Relaxed structures: amorphous SiO2/HfO2 with an oxide layer of 75% Tc and 25% In

Each slab has the added oxide between SiO2 below and HfO2 above. Learned potentials melted, quenched and relaxed it. DFT then relaxed only its middle, for up to 12 steps.

A slab (Hf24In2O120Si24Tc6), relaxed in r2SCAN:
176
Lattice="10.5 0 0 0 10.5 0 0 0 32" pbc="T T F"
O 1.498 8.148 5.365
O 4.139 8.991 5.494
O 9.318 9.075 5.466
O 6.758 9.815 5.734
O 3.448 6.298 5.785
Si 2.994 7.885 5.968
Si 0.307 8.926 6.156
O 0.81 10.486 6.259
Si 5.265 9.789 6.42
Si 8.231 9.89 6.393
O 5.073 0.924 6.595
O 8.931 0.849 6.784
O 4.364 3.748 6.825
O 0.397 2.699 7.037
Si 3.603 5.219 7.045
Si 0.012 1.104 7.147
Si 4.455 2.186 7.432
O 2.082 4.79 7.476
O 2.952 1.601 7.63
O 2.825 8.132 7.575
O 10.45 8.149 7.574
O 5.263 8.869 7.798
O 8.076 9.159 7.826
Si 1.056 3.74 8.146
O 4.382 6.175 8.153
O 8.307 6.559 8.245
Si 4.171 7.804 8.434
Si 9.045 8.014 8.404
O 0.596 0.721 8.645
O 5.297 2.321 8.831
O 6.665 4.502 8.946
Si 2.056 1.378 8.963
O 10.365 4.466 8.952
O 1.737 2.905 9.384
Si 7.612 5.732 9.492
Si 5.515 3.671 9.715
O 2.907 0.532 9.999
O 3.971 4.22 10.001
O 4.026 8.13 9.993
O 9.259 8.312 9.958
O 6.611 6.651 10.389
Si 10.152 4.485 10.562
O 8.722 5.26 10.593
O 0.896 5.231 11.32
O 10.021 3.057 11.355
O 5.72 3.508 11.363
Si 9.193 8.535 11.538
Si 3.097 0.71 11.593
Si 4.062 3.686 11.57
Si 3.955 8.454 11.574
O 3.581 2.193 11.95
O 9.636 10.045 11.925
Si 6.612 7.041 11.973
O 2.455 8.088 12.05
O 4.136 10.03 11.971
O 7.734 8.206 12.149
O 1.635 0.561 12.223
O 10.297 7.543 12.168
O 5.136 7.63 12.312
O 3.226 4.693 12.53
Si 1.638 5.032 12.769
Si 0.286 0.082 12.936
O 6.911 5.782 12.932
Si 10.043 2.989 12.999
Si 1.156 7.844 12.982
O 8.716 3.791 13.428
O 0.874 3.804 13.51
O 10.143 1.452 13.569
O 1.503 6.4 13.676
O 0.785 9.243 13.802
Si 7.642 4.85 14.044
O 6.604 3.955 14.911
O 8.443 5.87 15.054
O 4.888 9.593 15.258
O 3.545 2.141 15.439
O 7.493 9.021 15.488
Tc 6.223 9.816 16.224
O 6.618 1.025 16.286
O 9.035 3.526 16.389
O 0.34 6.713 16.476
O 2.39 8.637 16.521
Hf 7.17 3.093 16.626
Hf 9.064 5.439 16.832
O 2.992 6.044 16.826
Tc 3.673 2.326 17.1
Tc 1.85 7.21 17.195
O 4.976 3.489 17.458
O 7.25 4.942 17.612
O 2.161 2.829 17.747
O 4.154 0.834 17.759
O 5.962 9.011 17.812
O 8.644 7.397 17.897
O 0.171 9.281 17.925
O 0.193 4.659 18.254
O 8.145 10.198 18.407
O 7.238 2.588 18.648
Tc 9.213 8.862 18.642
O 5.434 6.503 18.989
O 1.636 7.198 18.99
O 3.734 8.59 19.015
O 2.923 4.765 19.237
Hf 6.216 4.341 19.387
Tc 1.338 4.287 19.497
Tc 5.373 8.157 19.488
In 6.711 1.007 19.838
O 5.382 2.638 20.306
O 1.248 2.744 20.278
O 6.976 8.179 20.285
O 9.485 8.57 20.314
O 7.65 5.056 20.451
O 5.27 10.128 20.452
Hf 2.506 8.03 20.729
O 1.951 9.901 20.725
O 0.808 5.299 20.831
O 4.858 4.916 21.064
O 8.006 0.049 21.206
O 4.572 7.792 21.201
O 0.876 8.004 21.93
O 8.232 2.927 21.985
Hf 8.027 8.35 22.124
Hf 4.782 2.98 22.155
O 3.385 1.493 22.259
O 2.787 6.558 22.341
Hf 8.089 4.926 22.356
O 9.294 6.672 22.447
Hf 4.715 10.386 22.416
O 10.482 1.257 22.47
In 1.347 2.749 22.506
O 6.747 6.744 22.526
Hf 1.035 9.978 22.461
Hf 4.831 6.116 22.581
Hf 8.305 1.183 22.726
O 6.045 1.45 22.695
Hf 0.778 6.145 22.723
O 2.942 3.969 23.042
O 10.192 4.289 23.048
O 6.179 4.27 23.117
O 6.426 9.31 23.083
O 2.961 9.396 23.088
O 9.596 9.416 23.095
O 1.14 0.194 24.704
O 4.625 0.186 24.698
O 8.145 0.189 24.703
O 1.141 5.443 24.699
O 4.641 5.439 24.702
O 8.123 5.442 24.704
O 1.135 2.92 24.901
O 4.634 2.91 24.885
O 8.13 2.916 24.891
O 1.14 8.166 24.891
O 4.638 8.162 24.893
O 8.141 8.166 24.901
Hf 2.888 4.033 25.182
Hf 6.38 4.035 25.186
Hf 9.882 4.031 25.184
Hf 2.889 9.284 25.184
Hf 6.388 9.277 25.183
Hf 9.892 9.285 25.19
Hf 1.136 1.447 26.288
Hf 4.632 1.446 26.28
Hf 8.133 1.449 26.282
Hf 1.14 6.699 26.282
Hf 4.637 6.696 26.286
Hf 8.136 6.695 26.288
O 6.382 0.155 26.646
O 2.884 0.155 26.66
O 9.89 0.157 26.661
O 2.889 2.598 26.71
O 6.379 2.596 26.71
O 9.878 2.596 26.71
O 2.889 5.406 26.654
O 6.382 5.404 26.664
O 9.885 5.406 26.65
O 2.887 7.848 26.712
O 6.386 7.846 26.713
O 9.892 7.846 26.713

A slab (Hf24In2O120Si24Tc6), relaxed in r2SCAN:
176
Lattice="10.5 0 0 0 10.5 0 0 0 32" pbc="T T F"
O 9.98 6.447 5.368
O 8.835 9.25 5.388
O 1.002 4.284 5.714
O 8.344 1.584 5.795
Si 9.176 7.733 6.006
O 3.7 4.014 6.131
O 8.813 4.104 6.109
O 4.013 0.08 6.169
O 2.123 1.965 6.235
Si 10.143 5.045 6.208
O 7.734 7.048 6.198
O 5.351 8.254 6.162
Si 8.335 0.041 6.317
O 6.27 3.27 6.38
Si 2.203 3.553 6.54
Si 7.845 2.907 6.63
O 1.362 9.98 6.593
O 5.545 5.747 6.75
O 6.756 10.362 6.657
Si 2.582 0.539 6.822
Si 5.262 9.753 6.786
Si 5.084 4.227 6.948
Si 6.294 7.138 6.879
O 10.095 8.07 7.303
O 9.394 0.018 7.572
Si 0.196 9.522 7.658
O 10.331 5.324 7.811
O 1.98 3.914 8.128
O 7.871 2.614 8.245
O 2.798 0.661 8.421
O 6.611 7.559 8.427
O 4.989 9.603 8.373
O 4.756 4.007 8.517
Si 0.583 4.335 8.857
O 10.26 2.956 9.03
O 0.914 9.46 9.107
Si 5.872 8.64 9.343
Si 8.773 2.652 9.6
Si 2.1 10.406 9.695
Si 4.088 4.07 9.98
O 2.861 3.032 10.171
O 0.722 5.065 10.28
O 4.909 7.809 10.318
O 6.842 9.538 10.279
O 8.245 3.887 10.526
O 8.882 1.36 10.604
O 3.567 5.499 10.56
O 3.145 9.634 10.642
O 1.436 0.959 10.715
O 5.177 3.531 11.038
Si 2.165 2.224 11.369
O 5.792 1.171 11.454
Si 4.094 8.622 11.452
Si 6.434 10.224 11.699
Si 0.674 4.684 11.863
Si 4.953 2.351 12.128
O 1.006 3.102 12.068
Si 8.333 4.115 12.141
Si 3.309 5.959 12.115
Si 8.852 1.172 12.248
O 3.246 7.565 12.29
O 3.401 1.882 12.374
O 9.699 4.947 12.447
O 5.228 9.353 12.372
O 1.839 5.494 12.609
O 7.762 10.485 12.574
O 8.405 2.633 12.818
O 7.102 4.938 12.759
O 10.188 0.703 13.023
O 4.474 5.376 13.04
O 5.522 2.965 13.503
Si 5.756 4.584 13.614
In 0.339 0.45 14.86
O 1.504 9.298 15.035
O 3.178 3.304 15.1
O 5.945 5.013 15.129
O 10.486 6.889 15.204
O 10.043 3.9 15.375
O 7.783 2.503 15.705
O 2.703 6.811 15.693
Tc 1.29 7.708 15.875
O 1.242 1.774 16.138
O 9.436 10.141 16.417
Tc 8.803 3.6 16.457
Tc 2.435 3.064 16.577
O 7.981 5.074 16.919
O 1.463 4.355 17.011
Hf 5.798 5.201 17.058
O 4.05 4.326 17.276
O 5.653 7.121 17.479
O 0.961 7.984 17.527
O 3.165 2.183 18.005
O 9.347 2.873 17.993
O 6.185 3.16 18.016
Tc 8.784 9.921 18.012
O 8.004 8.417 18.216
O 7.591 0.607 18.296
Hf 4.464 3.373 19.083
O 9.981 10.164 19.228
In 7.664 2.733 19.332
O 5.692 5.252 19.31
Hf 5.992 7.612 19.318
O 2.399 10.223 19.285
O 2.854 4.954 19.356
O 5.635 9.513 19.679
O 5.54 2.031 20.53
O 3.252 1.832 20.599
O 0.898 3.759 20.577
Tc 2.435 0.287 20.831
O 7.327 6.911 20.779
O 7.656 4.1 20.895
Tc 2.124 4.916 20.914
O 4.649 7.067 20.854
O 0.804 1.303 21.036
O 8.139 1.449 20.974
O 1.264 6.424 20.996
O 8.048 9.44 21.004
Hf 6.362 0.115 21.129
O 4.133 4.223 21.183
Hf 6.054 5.317 21.329
O 1.128 9.428 21.525
Hf 9.723 10.475 21.488
O 3.713 9.85 21.691
Hf 4.48 2.579 22.494
Hf 7.857 7.936 22.49
Hf 0.748 2.739 22.597
Hf 7.918 2.893 22.56
O 2.226 4.282 22.643
Hf 0.694 7.737 22.635
Hf 4.445 8.017 22.567
O 6.132 9.18 22.6
O 9.634 3.818 22.744
O 6.068 3.884 22.849
O 9.59 9.085 22.897
O 6.057 1.318 22.958
O 9.628 1.314 23.039
O 2.628 1.559 23.03
O 6.066 6.647 23.034
O 9.548 6.645 22.982
O 2.628 7.146 23.052
O 0.84 2.581 24.675
O 4.339 2.579 24.678
O 7.843 2.584 24.681
O 0.845 7.83 24.688
O 4.354 7.833 24.686
O 7.849 7.835 24.691
O 0.845 0.056 24.869
O 4.345 0.057 24.876
O 7.845 0.06 24.882
O 0.845 5.309 24.874
O 4.345 5.31 24.873
O 7.845 5.311 24.881
Hf 2.594 1.175 25.16
Hf 6.094 1.175 25.167
Hf 9.596 1.175 25.163
Hf 2.596 6.425 25.168
Hf 6.096 6.427 25.172
Hf 9.597 6.429 25.173
Hf 0.843 3.839 26.258
Hf 4.341 3.839 26.26
Hf 7.843 3.84 26.265
Hf 0.847 9.093 26.265
Hf 4.346 9.091 26.267
Hf 7.847 9.093 26.272
O 2.592 2.55 26.628
O 6.092 2.55 26.634
O 9.594 2.551 26.632
O 2.599 7.801 26.637
O 6.097 7.803 26.642
O 9.597 7.802 26.645
O 2.594 4.989 26.689
O 6.091 4.989 26.696
O 9.596 4.99 26.693
O 2.593 10.243 26.691
O 6.093 10.242 26.696
O 9.6 10.244 26.693

A slab (Hf24In2O120Si24Tc6), relaxed in r2SCAN:
176
Lattice="10.5 0 0 0 10.5 0 0 0 31" pbc="T T F"
O 6.786 10.088 5.015
O 1.712 0.873 5.143
O 9.535 0.22 5.22
O 4.285 0.281 5.208
O 4.627 8.132 5.274
O 4.343 5.45 5.522
O 7.779 2.079 5.574
O 3.583 2.873 5.567
O 2.183 6.984 5.59
Si 5.308 9.598 5.626
Si 8.001 0.454 5.753
Si 3.167 1.306 5.776
O 9.868 6.897 5.899
Si 0.483 0.132 5.955
Si 3.774 6.914 5.986
O 8.024 4.979 6.166
O 0.832 9.074 6.228
Si 4.42 4.039 6.35
Si 0.841 7.464 6.377
Si 7.532 3.424 6.498
O 5.934 3.531 6.556
Si 8.569 6.41 6.789
O 7.524 7.674 7.031
O 5.565 9.463 7.223
O 7.997 10.326 7.282
O 0.487 0.898 7.402
O 3.092 1.121 7.381
O 3.866 6.94 7.63
O 8.294 2.97 7.85
Si 7.041 9.083 7.784
O 3.903 4.361 7.864
O 1.005 6.893 7.901
Si 1.804 0.98 8.347
O 9.058 6.115 8.299
Si 3.947 5.738 8.737
Si 10.235 7.084 8.901
O 9.669 8.585 9.012
O 1.801 10.098 9.191
O 1.827 2.216 9.398
O 6.77 8.935 9.391
Si 8.089 2.912 9.459
O 5.276 5.943 9.689
O 2.76 5.658 9.846
O 7.722 4.395 9.918
O 6.939 1.868 9.981
O 4.026 9.134 9.97
O 0.31 6.677 10.347
O 9.385 2.48 10.358
Si 5.533 9.04 10.493
Si 2.633 9.762 10.521
O 8.252 6.775 10.911
In 8.819 8.669 10.858
Si 2.183 2.261 10.98
Si 8.053 5.255 11.248
O 8.401 0.042 11.313
O 2.719 0.724 11.327
Si 7.028 0.876 11.27
Si 5.51 6.194 11.307
O 5.737 10.425 11.265
O 3.117 3.55 11.351
Si 2.872 5.174 11.405
O 1.96 8.572 11.397
O 5.753 7.8 11.494
Si 0.963 7.292 11.678
O 0.913 2.686 11.867
Si 9.842 2.958 11.85
O 6.623 5.273 12.038
O 9.253 4.47 12.051
O 4.167 5.816 12.098
O 1.686 5.945 12.259
O 10.246 7.998 12.528
O 6.968 1.578 12.752
O 9.434 2.134 13.192
O 3.957 9.75 13.483
Si 8.232 1.227 13.719
O 8.561 10.232 14.099
O 2.214 1.238 14.223
O 8.612 6.725 14.546
In 9.72 8.622 14.461
O 1.445 9.084 14.504
Tc 2.761 10.197 14.555
O 7.732 1.909 15.22
O 4.923 2.129 15.631
O 9.742 4.353 15.575
O 7.02 4.651 15.606
Tc 8.488 5.46 15.741
O 4.089 4.922 15.878
O 6.172 10.293 16.068
Tc 6.34 1.446 16.236
O 3.435 10.145 16.238
O 9.765 8.606 16.476
O 1.936 3.219 16.666
O 4.188 7.441 16.894
Tc 4.223 5.799 17.295
O 8.596 6.205 17.327
O 6.49 1.853 17.94
O 1.755 9.112 17.991
O 2.986 1.456 18.088
O 5.727 5.374 18.072
Tc 3.065 10.229 18.107
O 0.278 1.716 18.192
Tc 1.281 3.056 18.195
Hf 8.988 8.156 18.152
O 7.19 8.84 18.183
O 2.834 5.425 18.325
O 0.228 4.448 18.44
O 4.582 9.724 18.728
O 9.7 9.667 19.514
O 10.378 7.134 19.637
O 2.166 3.459 19.794
O 7.71 3.673 19.929
O 7.738 6.996 19.89
O 5.16 7.061 19.949
O 2.295 10.417 19.915
O 5.098 3.648 19.958
Hf 1.266 5.54 20.005
Hf 6.413 8.7 20.004
Hf 6.447 2.057 20.09
O 2.333 7.251 20.085
O 7.179 0.162 20.153
Hf 6.256 5.33 20.248
Hf 0.975 8.83 20.277
O 4.807 1.591 21.174
O 9.894 1.74 21.153
Hf 8.876 0 21.302
O 10.149 5.16 21.251
Hf 3.621 3.52 21.405
O 4.787 9.068 21.363
Hf 3.492 0.157 21.545
Hf 8.98 3.452 21.487
Hf 8.995 6.991 21.45
Hf 3.805 7.186 21.463
O 4.83 5.348 21.728
O 2.322 5.253 21.762
O 7.579 8.7 21.807
O 10.141 8.775 21.796
O 7.462 1.99 21.924
O 7.601 5.381 21.92
O 2.425 1.892 22
O 2.289 8.879 21.971
O 3.479 0.085 23.564
O 8.728 0.083 23.562
O 3.479 3.588 23.565
O 8.73 3.584 23.561
O 3.48 7.087 23.563
O 8.729 7.083 23.562
O 0.951 0.086 23.759
O 6.2 0.084 23.757
O 0.951 3.584 23.76
O 6.201 3.583 23.759
O 0.951 7.086 23.758
O 6.2 7.083 23.757
Hf 2.063 1.835 24.048
Hf 7.313 1.834 24.044
Hf 2.064 5.337 24.048
Hf 7.314 5.334 24.044
Hf 2.065 8.836 24.047
Hf 7.313 8.834 24.044
Hf 4.728 0.083 25.148
Hf 9.977 0.083 25.148
Hf 4.728 3.584 25.149
Hf 9.976 3.583 25.147
Hf 4.727 7.083 25.148
Hf 9.976 7.083 25.147
O 3.43 1.837 25.522
O 8.679 1.837 25.519
O 3.43 5.34 25.523
O 8.68 5.335 25.52
O 3.43 8.837 25.523
O 8.68 8.835 25.519
O 0.622 1.833 25.572
O 5.872 1.833 25.57
O 0.621 5.334 25.57
O 5.872 5.333 25.57
O 0.622 8.834 25.571
O 5.873 8.833 25.567

A slab (Hf24In2O120Si24Tc6), relaxed in r2SCAN:
176
Lattice="10.5 0 0 0 10.5 0 0 0 31" pbc="T T F"
O 10.209 9.089 5.04
O 7.659 10.104 5.03
O 9.969 1.146 5.127
O 5.818 1.536 5.144
O 5.078 9.391 5.104
O 4.571 6.675 5.221
O 2.568 8.235 5.24
O 1.618 2.688 5.39
Si 6.171 0 5.606
O 4.926 4.071 5.591
O 2.42 5.132 5.631
Si 9.177 10.267 5.56
Si 4.148 8.184 5.694
O 7.561 3.459 5.779
Si 1.2 8.951 5.754
O 1.77 10.483 5.766
Si 0.911 1.338 5.896
Si 6.017 2.934 5.984
Si 4.015 5.354 6.009
Si 1.333 4.062 6.225
O 10.188 4.301 6.231
Si 8.727 3.839 6.869
O 0.701 8.116 7.058
O 6.209 0.022 7.236
O 9.097 10.41 7.2
O 4.386 8.223 7.317
O 0.667 1.459 7.496
O 5.759 2.565 7.554
O 4.184 5.686 7.618
O 1.819 3.884 7.746
O 8.077 5.046 7.73
O 8.884 2.545 7.842
Si 9.695 1.157 8.086
Si 5.887 1.155 8.345
Si 4.749 7.035 8.377
O 6.361 6.863 8.587
Si 0.97 7.788 8.593
O 1.409 6.233 8.807
Si 7.337 5.636 9.033
O 2.155 8.821 8.997
O 4.527 0.782 9.144
Si 1.741 4.676 9.128
O 7.039 1.273 9.486
O 9.863 0.747 9.616
O 10.273 8.113 9.639
O 4.101 7.417 9.847
O 6.346 4.644 9.867
O 0.571 3.953 9.995
O 3.107 4.453 9.976
O 8.564 5.97 10.041
Si 2.931 8.45 10.367
Si 4.239 0.685 10.742
Si 6.998 1.357 11.119
O 3.459 9.809 11.06
Si 9.844 0.677 11.223
O 3.467 2.04 11.177
Si 0.14 8.217 11.234
O 1.751 7.825 11.347
Si 3.359 3.655 11.37
Si 6.328 4.339 11.466
O 5.636 0.612 11.562
O 6.999 2.882 11.641
Si 0.471 3.583 11.576
Si 8.838 5.807 11.635
O 8.304 0.641 11.713
O 10.498 9.772 11.719
O 0.079 2.015 11.797
O 4.766 4.248 11.976
O 9.631 7.198 12.031
O 9.813 4.586 12.114
O 1.964 3.85 12.228
O 7.326 5.427 12.209
O 6.694 1.513 14.137
O 0.876 8.322 14.439
O 5.296 7.085 15.001
O 5.08 9.84 14.97
O 9.799 10.454 15.034
O 0.36 4.626 15.22
O 2.09 0.178 15.347
O 4.118 2.02 15.252
O 2.589 6.189 15.295
Tc 5.864 1.986 15.502
Tc 0.692 9.632 15.464
O 6.352 3.55 15.848
Tc 5.478 8.482 15.912
Tc 1.526 5.29 16.214
O 7.075 8.582 16.443
In 2.717 1.647 16.802
O 6.29 0.955 16.886
O 0.555 1.857 16.893
O 2.456 3.925 16.98
O 0.611 9.087 17.14
O 0.802 6.312 17.412
O 4.382 8.449 17.351
O 9.016 3.49 17.682
O 4.561 5.594 17.657
O 4.391 2.664 17.998
Tc 9.864 2.133 18.131
O 8.873 0.775 18.17
O 2.757 0.575 18.536
Tc 4.041 4.324 18.605
In 5.957 1.204 18.915
Hf 0.485 8.026 18.94
O 9.03 8.045 18.86
O 2.601 4.77 19.439
O 2.43 7.56 19.37
Hf 4.328 8.249 19.409
O 0.285 2.365 19.65
O 5.945 7.046 19.638
O 5.947 9.64 19.553
O 7.307 2.478 19.718
O 5.126 4.271 19.983
O 0.339 6.363 20.225
Hf 7.686 8.111 20.218
O 0.655 9.751 20.157
Hf 2.521 0.564 20.46
O 4.678 1.404 20.622
O 3.789 9.628 20.957
O 7.798 6.198 21.089
O 7.872 10.009 21.052
O 2.558 2.56 21.171
Hf 2.269 6.334 21.23
O 4.065 7.176 21.178
Hf 7.783 2.765 21.529
Hf 5.719 6.143 21.549
O 9.298 4.078 21.568
Hf 5.776 10.072 21.625
Hf 0.48 2.829 21.709
O 9.317 1.498 21.809
Hf 9.72 6.133 21.828
O 9.242 8.106 21.764
Hf 9.901 10.016 21.758
Hf 4.421 3.087 21.875
O 3.799 4.902 21.978
O 1.176 0.85 22.209
O 6.382 4.212 22.227
O 1.139 4.737 22.234
O 6.324 8.123 22.179
O 6.468 1.317 22.338
O 1.371 7.73 22.284
O 5.199 2.799 23.87
O 10.448 2.797 23.866
O 5.202 6.298 23.87
O 10.453 6.3 23.869
O 5.202 9.801 23.871
O 10.451 9.802 23.869
O 2.477 2.799 24.068
O 7.727 2.798 24.066
O 2.48 6.297 24.067
O 7.73 6.298 24.064
O 2.48 9.799 24.067
O 7.728 9.799 24.073
Hf 1.366 1.048 24.352
Hf 6.616 1.048 24.356
Hf 1.366 4.548 24.353
Hf 6.615 4.548 24.353
Hf 1.368 8.048 24.353
Hf 6.617 8.048 24.355
Hf 3.951 2.798 25.458
Hf 9.203 2.797 25.454
Hf 3.954 6.297 25.456
Hf 9.202 6.297 25.454
Hf 3.953 9.799 25.456
Hf 9.206 9.797 25.457
O 0.001 1.049 25.826
O 5.25 1.05 25.828
O 5.249 4.547 25.827
O 10.498 4.548 25.824
O 0 8.05 25.825
O 5.25 8.047 25.827
O 2.808 1.049 25.879
O 8.06 1.05 25.881
O 2.807 4.549 25.882
O 8.058 4.548 25.877
O 2.81 8.049 25.878
O 8.059 8.046 25.881

A slab (Hf24In2O120Si24Tc6), relaxed in r2SCAN:
176
Lattice="10.5 0 0 0 10.5 0 0 0 32" pbc="T T F"
O 7.376 3.233 5.16
O 6.539 0.26 5.568
Si 7.037 1.801 5.945
O 9.09 5.178 6.06
O 6.461 5.6 6.114
Si 7.638 4.477 6.201
O 8.537 1.467 6.473
O 10.352 9.984 6.529
O 4.227 7.091 6.574
O 6.605 8.215 6.632
O 5.668 2.308 6.685
O 0.634 2.072 6.753
O 10.481 7.232 6.788
Si 6.073 9.755 6.784
Si 5.798 6.813 6.943
O 4.453 9.65 6.921
Si 9.944 0.983 7.059
O 3.15 3.108 7.15
O 2.06 8.692 7.055
O 0.946 4.693 7.161
Si 10.15 5.696 7.185
Si 0.469 8.68 7.305
Si 3.575 8.362 7.391
Si 1.544 3.213 7.491
O 7.687 3.846 7.699
Si 4.573 2.698 7.811
O 6.627 10.364 8.2
O 5.784 6.479 8.55
O 9.738 0.863 8.66
O 5.279 3.87 8.725
O 9.519 5.755 8.678
O 4.537 1.378 8.766
O 0.088 8.867 8.887
O 3.736 7.984 8.98
O 1.504 2.949 9.078
Si 6.876 3.673 9.083
Si 5.978 0.838 9.332
O 6.962 2.123 9.586
Si 4.762 6.976 9.727
Si 10.447 10.296 9.65
O 1.479 0.347 9.855
O 7.53 4.725 10.118
Si 8.961 5.519 10.163
Si 1.715 1.899 10.289
O 3.684 6.066 10.588
O 5.757 0.044 10.713
O 5.782 7.537 10.847
O 8.861 6.957 10.916
O 9.957 4.605 11.046
O 9.531 10.223 10.96
O 3.126 2.08 11.085
O 0.537 2.166 11.351
O 5.011 4.292 11.605
O 1.856 4.965 11.88
Si 5.902 0.032 12.332
Tc 3.716 5.132 12.254
Si 0.281 4.828 12.425
Si 8.916 7.215 12.53
Si 5.929 7.535 12.459
Si 9.036 10.287 12.505
O 7.485 0.284 12.645
Si 3.432 1.974 12.692
O 4.784 1.089 12.916
O 5.582 9.043 12.919
Si 0.547 1.989 12.961
O 4.756 6.486 12.983
O 7.352 6.979 12.981
O 9.244 8.736 12.979
O 10.048 6.154 13.101
O 9.943 0.865 13.32
O 3.536 3.516 13.281
O 2.042 1.46 13.392
O 0.209 3.532 13.426
O 2.294 8.551 13.786
O 2.643 5.783 14.031
Tc 2.655 7.335 14.89
O 5.644 3.925 15.481
O 4.184 7.613 15.504
O 6.317 0.59 15.667
O 8.982 10.344 15.838
O 6.796 6.769 16.007
O 1.473 7.316 16.171
Tc 7.657 0.43 16.7
O 0.44 2.479 16.809
O 3.51 5.009 16.816
O 3.974 2.219 16.936
Tc 4.696 3.815 16.858
O 9.137 7.49 17.256
O 7.981 2.038 17.427
Tc 7.652 6.602 17.437
O 0.496 5.17 17.465
O 8.037 4.943 17.62
O 4.198 9.257 17.601
O 7.238 9.821 17.922
Tc 0.49 3.546 18.1
Hf 0.698 7.19 18.218
In 4.386 0.611 18.299
O 5.708 4.036 18.273
O 1.07 9.131 18.371
O 6.572 7.051 18.75
O 1.939 3.343 18.938
Hf 7.452 3.019 19.171
O 9.599 3.39 19.163
O 2.436 6.752 19.171
In 4.366 8.067 19.154
O 10.294 0.807 19.276
O 5.91 1.599 19.284
Si 1.106 10.386 19.329
O 2.523 0.704 19.415
O 9.969 6.759 19.659
O 7.627 4.68 20.404
O 4.636 9.951 20.438
O 7.862 1.827 20.783
O 4.616 6.955 20.794
O 4.318 4.428 20.904
O 8.006 9.718 20.897
O 0.864 4.937 21.034
Hf 2.717 5.847 21.001
O 1.031 9.97 20.962
Hf 6.314 0.414 21.102
Hf 9.529 0.688 21.148
Hf 6.06 5.635 21.235
Hf 9.361 5.865 21.321
Hf 3.125 0.583 21.491
O 7.483 6.896 21.861
O 4.902 1.581 22.02
O 10.314 2.114 22.116
O 2.512 2.369 22.098
O 2.19 7.364 22.074
O 9.848 7.541 22.353
Hf 4.277 3.417 22.644
Hf 0.863 3.64 22.622
Hf 8.035 8.677 22.636
Hf 0.984 8.719 22.659
O 6.464 9.995 22.937
O 5.89 4.731 22.971
O 2.709 4.758 23.018
O 9.744 4.824 23.034
O 9.663 10.018 22.972
O 2.563 10.078 23.054
O 0.93 3.554 24.719
O 4.424 3.554 24.718
O 7.927 3.559 24.713
O 0.924 8.805 24.716
O 4.433 8.806 24.714
O 7.923 8.807 24.716
O 0.926 0.83 24.916
O 4.429 0.83 24.909
O 7.927 0.835 24.9
O 0.929 6.079 24.911
O 4.427 6.082 24.907
O 7.926 6.082 24.909
Hf 2.677 4.965 25.203
Hf 6.176 4.966 25.199
Hf 9.676 4.968 25.199
Hf 2.676 10.217 25.199
Hf 6.179 10.214 25.198
Hf 9.674 10.217 25.2
Hf 0.926 2.303 26.303
Hf 4.428 2.299 26.301
Hf 7.926 2.301 26.295
Hf 0.927 7.551 26.299
Hf 4.428 7.551 26.299
Hf 7.926 7.551 26.3
O 2.678 1.152 26.727
O 6.181 1.15 26.724
O 9.672 1.153 26.726
O 2.676 3.593 26.677
O 6.175 3.592 26.669
O 9.675 3.595 26.67
O 2.678 6.403 26.727
O 6.175 6.401 26.726
O 9.676 6.403 26.725
O 2.677 8.844 26.668
O 6.176 8.843 26.674
O 9.671 8.844 26.671
